Relaxed surfaces of BaCu2SnS4 (P3121)

Miller indices refer to the conventional cell with roughly a = 6.4 Å, c = 15.8 Å. A slab's termination, or an adsorbate's site, needn't be the most stable one. Unless it was free, the lattice is the bulk crystal's, which may come from another functional.

A (0001) slab (6 Ba, 12 Cu, 24 S and 6 Sn atoms), relaxed in r2SCAN:
48
Lattice="6.3906 0 0 0 11.0689 0 0 0 31.5106" pbc="T T F"
Ba 2.645 11.047 8.256
S 4.368 8.404 8.523
S 1.296 2.686 8.577
Cu 5.807 2.348 9.73
Cu 2.588 7.84 9.762
Sn 2.298 3.912 10.416
S 4.71 4.211 10.44
S 4.556 0.625 10.513
S 1.363 6.138 10.516
Sn 5.372 9.368 10.481
S 1.422 9.711 10.616
Cu 5.734 5.859 11.669
Cu 2.507 0.353 11.782
S 1.74 2.475 12.343
S 4.932 7.932 12.375
Ba 4.932 2.423 13.153
Ba 1.77 7.813 13.2
S 0.095 5.187 13.876
S 3.343 10.72 13.86
Cu 1.56 3.483 14.482
Cu 4.763 8.994 14.492
Sn 1.833 0.013 15.727
S 0.346 9.153 15.712
S 0.316 1.914 15.759
S 3.512 3.62 15.752
Sn 5.029 5.521 15.784
S 3.541 7.451 15.798
Cu 4.755 2.052 17.029
Cu 1.568 7.609 17.019
S 3.29 0.347 17.635
S 0.148 5.883 17.651
Ba 4.965 8.79 18.311
Ba 1.737 3.111 18.358
S 1.737 8.672 19.136
S 4.935 3.06 19.167
Cu 5.703 5.181 19.729
Cu 2.539 10.745 19.842
S 4.617 6.892 20.894
S 1.361 4.909 20.997
Sn 2.177 7.235 21.029
S 4.559 10.465 20.994
S 1.514 1.323 21.07
Sn 5.494 1.623 21.094
Cu 5.784 8.763 21.749
Cu 2.611 3.187 21.78
S 4.492 2.849 22.933
S 1.173 8.199 22.988
Ba 5.84 5.556 23.255

A (0001) slab (6 Ba, 12 Cu, 24 S and 6 Sn atoms), relaxed in r2SCAN with the first 20 atoms held:
48
Lattice="6.3906 0 0 0 11.0689 0 0 0 30.7745" pbc="T T F"
S 1.794 2.447 12.401
S 4.989 7.982 12.401
Ba 5.029 2.359 13.137
Ba 1.833 7.893 13.137
S 0.179 5.204 13.873
S 3.374 10.739 13.873
Cu 1.611 3.496 14.52
Cu 4.806 9.03 14.52
S 3.585 3.613 15.724
S 0.39 9.147 15.724
Sn 1.88 0 15.755
S 0.39 1.922 15.787
Sn 5.075 5.534 15.755
S 3.585 7.456 15.787
Cu 4.806 2.039 16.991
Cu 1.611 7.573 16.991
S 3.374 0.33 17.638
S 0.179 5.865 17.638
Ba 1.833 3.176 18.374
Ba 5.029 8.71 18.374
S 6.08 2.375 7.428
Ba 2.203 0.824 8.24
Ba 5.867 5.345 8.222
S 4.412 8.267 8.477
Cu 5.305 2.352 9.478
Cu 2.559 7.867 9.667
Sn 2.264 3.692 10.271
Sn 5.376 9.358 10.427
S 1.425 9.773 10.418
S 4.44 0.542 10.538
S 1.428 6.112 10.477
S 4.703 4.228 10.692
Cu 2.47 0.332 11.792
Cu 5.845 5.906 11.776
S 5.021 3.063 19.119
S 1.825 8.597 19.118
Cu 5.757 5.121 19.924
Cu 2.563 10.659 19.92
S 1.52 1.314 21.01
S 1.373 4.892 21.014
S 4.716 6.849 21.01
S 4.567 10.426 21.015
Sn 5.481 1.636 21.098
Sn 2.286 7.172 21.097
Cu 2.599 3.166 21.767
Cu 5.795 8.701 21.768
S 4.464 2.872 22.837
S 1.267 8.403 22.84

A (10-11) slab (6 Ba, 12 Cu, 24 S and 6 Sn atoms), relaxed in r2SCAN with the first 17 atoms held:
48
Lattice="6.3906 0 0 3.1953 16.6569 0 0 0 26.0268" pbc="T T F"
S 4.417 9.657 11.017
S 6.57 2.516 11.096
S 4.665 5.972 11.286
Cu 2.222 10.139 11.595
Cu 4.806 15.445 12.294
Cu 5.753 4.287 12.444
S 4.989 13.098 12.579
S 6.781 16.619 12.584
Ba 8.224 13.763 12.907
S 1.336 5.393 13.12
Ba 5.919 8.04 13.392
S 7.727 10.687 13.663
Ba 1.833 2.317 13.877
S 4.989 2.982 14.204
S 3.585 16.117 14.2
Cu 5.753 11.792 14.339
Cu 4.806 0.635 14.489
S 4.846 7.373 7.801
Ba 2.885 9.57 8.278
S 4.433 12.4 8.387
Ba 5.081 4.393 8.661
S 3.657 1.434 8.896
S 1.888 4.728 9.001
Cu 2.872 13.459 9.584
Cu 2.003 2.581 9.794
Cu 5.487 7.74 9.86
S 7.804 11.838 10.238
S 3.379 15.439 10.438
Sn 5.374 11.838 10.511
S 7.625 8.216 10.623
Sn 5.017 0.634 10.692
Sn 2.24 6.025 10.997
S 4.673 10.13 15.601
S 6.539 13.632 15.677
S 4.478 6.298 15.822
Sn 2.228 10.059 15.869
Cu 2.293 6.027 16.093
Sn 5.025 15.55 16.091
Cu 5.455 8.173 16.43
S 3.56 0.579 16.457
Sn 5.148 3.968 16.501
S 7.647 7.949 16.492
S 1.351 4.14 16.72
Cu 2.768 2.535 16.96
Cu 8.373 13.579 16.994
S 8.322 11.454 17.841
S 3.625 14.785 17.877
Ba 5.125 12.078 17.95

A (10-14) slab (12 Ba, 24 Cu, 48 S and 12 Sn atoms), relaxed in r2SCAN:
96
Lattice="6.3906 0 0 0 27.146 0 0 0 28.3177" pbc="T T F"
S 3.339 9.185 7.931
S 1.16 3.487 8.042
S 0.485 12.271 8.208
S 4.939 6.05 8.477
S 1.19 26.722 8.471
Ba 1.759 6.462 8.869
S 4.549 1.967 9.044
Sn 2.238 19.326 9.032
Cu 5.628 4.044 9.138
Sn 2.126 1.682 9.222
Sn 1.869 10.552 9.182
Cu 4.721 8.07 9.404
Cu 5.669 0.066 9.488
Cu 5.146 12.151 9.48
Ba 2.625 24.234 9.52
S 4.731 19.218 9.571
Ba 1.924 14.656 9.766
Cu 5.618 21.186 10.02
Cu 5.71 17.315 10.134
S 5.106 15.152 10.239
S 1.414 21.456 10.288
S 0.334 9.037 10.361
S 3.343 11.934 10.655
S 1.488 17.646 10.809
S 4.49 26.19 11.131
S 0.112 4.717 11.239
S 3.489 7.674 11.416
S 4.436 22.4 11.511
S 1.669 1.579 11.648
Ba 4.877 2.036 12.267
Cu 1.524 8.455 12.28
Cu 2.231 22.338 12.294
S 1.476 24.624 12.34
Cu 2.506 26.695 12.362
Sn 4.978 6.106 12.512
Sn 5.445 24.386 12.48
Sn 5.534 14.975 12.622
Ba 6.094 19.619 12.592
Cu 1.515 3.658 12.733
Ba 5.001 10.165 12.773
Cu 2.319 16.938 12.81
Cu 2.605 12.612 12.856
S 1.546 14.66 12.872
S 1.777 10.546 13.468
S 3.47 4.542 13.639
S 4.52 16.977 13.555
S 0.121 7.457 13.843
S 4.611 13.14 13.954
S 1.415 21.681 14.363
S 3.317 0.218 14.474
S 0.275 3.134 14.678
S 1.324 17.844 14.763
S 4.973 24.275 14.85
S 4.741 20.161 15.445
Cu 5.515 17.883 15.507
Cu 5.8 22.209 15.462
Ba 1.806 24.656 15.545
Cu 4.71 4.018 15.585
Ba 2.898 15.202 15.726
Sn 2.339 19.846 15.695
Sn 1.782 1.569 15.806
Sn 2.25 10.435 15.837
Cu 5.701 8.127 15.955
S 4.671 10.198 15.978
Cu 5.427 12.483 16.023
Cu 4.719 26.366 16.037
Ba 1.681 5.639 16.051
S 4.865 6.096 16.67
S 1.24 12.421 16.807
S 0.294 0.001 16.902
S 3.307 2.958 17.079
S 1.295 8.631 17.187
S 4.683 17.176 17.508
S 0.148 22.887 17.662
S 4.609 13.366 18.03
S 3.529 25.784 17.957
S 1.911 19.669 18.079
Cu 2.515 17.507 18.184
Cu 2.423 13.635 18.297
Ba 5.119 20.166 18.552
S 1.535 15.603 18.746
Cu 2.474 7.61 18.83
Ba 5.82 10.587 18.798
Cu 1.951 22.67 18.837
Cu 1.525 26.751 18.913
Sn 5.321 5.993 19.095
Sn 5.064 24.269 19.136
Cu 2.433 3.632 19.18
S 1.354 5.708 19.273
Sn 5.434 15.496 19.286
Ba 4.954 1.213 19.449
S 1.744 1.626 19.841
S 4.385 8.1 19.846
S 3.68 22.551 20.11
S 4.355 4.188 20.276
S 0.144 25.636 20.386

A (10-12) slab (9 Ba, 18 Cu, 36 S and 9 Sn atoms), relaxed in r2SCAN:
72
Lattice="6.3906 0 0 0 19.2183 0 0 0 28.7213" pbc="T T F"
S 1.102 9.681 7.823
S 4.189 7.234 8.06
S 0.49 16.289 8.195
S 1.635 3.162 8.699
Cu 6.272 1.991 8.807
Cu 2.32 8.119 8.82
Sn 5.464 9.053 8.802
S 3.317 13.29 8.948
Ba 2.038 18.987 8.891
S 5.11 0.252 9.242
Cu 5.167 16.654 9.46
Sn 1.856 14.998 9.685
Ba 5.97 5.188 9.838
S 4.771 10.525 10.527
S 3.368 16.705 10.678
S 1.284 7.817 10.837
Ba 1.668 11.188 10.752
Cu 4.644 13.158 10.772
Cu 2.164 2.87 10.887
S 0.328 13.987 11.345
Sn 5.496 0.97 11.556
S 4.39 3.129 11.693
Cu 5.721 8.768 11.685
S 1.505 0.747 11.83
S 4.628 6.761 12.36
S 1.211 4.345 12.523
Cu 2.572 18.049 12.489
Sn 2.229 6.533 12.7
S 3.518 12.931 12.795
Cu 5.402 4.682 13.168
Ba 4.991 15.752 13.339
Cu 1.538 13.966 13.371
S 4.551 18.913 13.4
S 0.154 10.093 13.535
S 1.767 16.312 13.772
Ba 2.75 2.187 14.361
Sn 5.007 11.796 14.361
S 1.767 7.28 14.949
S 0.154 13.499 15.186
S 4.551 4.679 15.321
Ba 4.991 7.84 15.382
Cu 1.538 9.626 15.351
Cu 5.402 18.91 15.554
S 3.518 10.661 15.926
Sn 2.229 17.059 16.021
S 1.211 0.029 16.199
Cu 2.572 5.543 16.232
S 4.628 16.831 16.361
S 1.505 3.626 16.891
S 4.39 1.245 17.028
Cu 5.721 14.824 17.036
Sn 5.496 3.404 17.165
S 0.328 9.605 17.376
Cu 2.164 1.504 17.835
Cu 4.644 10.434 17.95
S 1.284 15.775 17.884
S 3.368 6.887 18.044
Ba 1.668 12.404 17.97
S 4.771 13.067 18.194
Ba 5.97 18.404 18.883
Sn 1.856 8.594 19.037
Cu 5.167 6.938 19.262
S 5.11 4.122 19.479
Ba 2.038 4.605 19.83
S 3.317 10.302 19.773
Cu 6.272 2.382 19.915
Sn 5.464 14.539 19.919
Cu 2.32 15.473 19.901
S 1.635 1.211 20.022
S 0.49 7.303 20.527
S 4.189 16.358 20.661
S 1.102 13.911 20.898

A (11-20) slab (12 Ba, 24 Cu, 48 S and 12 Sn atoms), relaxed in r2SCAN with the first 43 atoms held:
96
Lattice="11.0689 0 0 0 15.7106 0 0 0 28.3704" pbc="T T F"
S 8.292 4.501 11.928
S 2.777 5.973 11.928
S 4.911 2.65 12.041
S 6.158 7.824 12.041
S 1.299 2.587 12.175
S 9.77 7.887 12.175
Cu 3.496 11.857 12.316
Cu 7.573 14.328 12.316
Ba 3.176 0 12.539
S 8.622 0.736 12.5
S 2.447 9.738 12.5
Ba 7.893 10.474 12.539
Sn 0 13.092 12.585
Cu 3.143 3.854 12.928
Cu 7.926 6.62 12.928
Sn 7.162 2.618 12.961
Sn 3.906 7.855 12.961
Cu 10.716 1.383 13.263
Cu 0.353 9.091 13.263
Ba 0 5.237 13.429
S 10.739 11.21 14.08
S 0.33 14.975 14.08
S 3.613 13.06 14.291
S 7.456 13.124 14.291
S 2.757 4.501 15.123
S 8.312 5.973 15.123
S 10.446 2.65 15.237
S 0.623 7.824 15.237
S 6.833 2.587 15.37
S 4.236 7.887 15.37
Cu 9.03 11.857 15.511
Cu 2.039 14.328 15.511
Ba 8.71 0 15.734
S 3.087 0.736 15.695
S 7.982 9.738 15.695
Ba 2.359 10.474 15.734
Sn 5.534 13.092 15.781
Cu 8.677 3.854 16.123
Cu 2.392 6.62 16.123
Sn 1.628 2.618 16.156
Sn 9.441 7.855 16.156
Cu 5.181 1.383 16.459
Cu 5.888 9.091 16.459
S 3.593 13.089 7.912
S 7.476 13.095 7.912
S 10.351 2.485 8.827
S 2.617 4.618 8.798
S 8.451 5.855 8.798
S 0.718 7.988 8.827
S 6.838 2.513 9.068
S 4.231 7.961 9.068
Ba 8.553 0.042 9.299
S 3.055 0.877 9.329
S 8.014 9.596 9.329
Ba 2.516 10.431 9.299
Sn 5.534 13.092 9.304
Cu 8.448 11.752 9.378
Cu 2.621 14.433 9.378
Sn 1.472 2.749 9.706
Cu 8.65 3.766 9.706
Cu 2.419 6.708 9.706
Sn 9.597 7.725 9.706
Cu 5.148 1.465 10.034
Ba 5.534 5.237 10
Cu 5.921 9.009 10.034
S 5.241 11.238 10.897
S 5.828 14.946 10.897
S 1.921 13.078 11.089
S 9.148 13.106 11.089
Ba 5.534 5.237 16.693
S 5.273 11.216 17.29
S 5.796 14.969 17.29
S 1.933 13.098 17.569
S 9.135 13.086 17.569
S 8.296 4.546 18.327
S 2.773 5.928 18.327
Cu 3.345 11.535 18.378
Cu 7.724 14.649 18.378
S 5.028 2.528 18.505
S 6.041 7.946 18.505
S 1.211 2.495 18.608
S 9.858 7.979 18.608
Cu 3.189 3.752 18.669
Cu 7.88 6.721 18.669
Ba 3.126 0.016 18.846
S 8.566 0.947 18.832
S 2.503 9.527 18.832
Ba 7.943 10.458 18.846
Sn 0 13.092 19.123
Cu 10.727 0.925 19.28
Ba 0 5.237 19.32
Cu 0.342 9.549 19.28
Sn 7.207 2.792 19.902
Sn 3.862 7.681 19.902
S 10.537 11.196 20.484
S 0.532 14.989 20.484
